Relaxed structures from a DFT study of the gas-phase addition MoO2Cl2 + BCl3 → MoO(BCl2O)Cl3

They can include metastable forms and fragments. Learned potentials proposed many of the starting structures.

A free molecule (1 B, 5 Cl, 1 Mo and 2 O atoms, singlet), relaxed in ωB97X-D3(BJ):
9
pbc="F F F"
Mo 0.098 -0.81 0.777
Cl 2.177 -1.549 1.245
Cl 0.159 -2.097 -1.106
Cl 0.541 1.005 2.085
O -0.891 -1.676 1.737
O -1.05 0.351 -0.215
B -0.576 1.225 -1.123
Cl 1.173 1.276 -1.381
Cl -1.632 2.274 -2.018
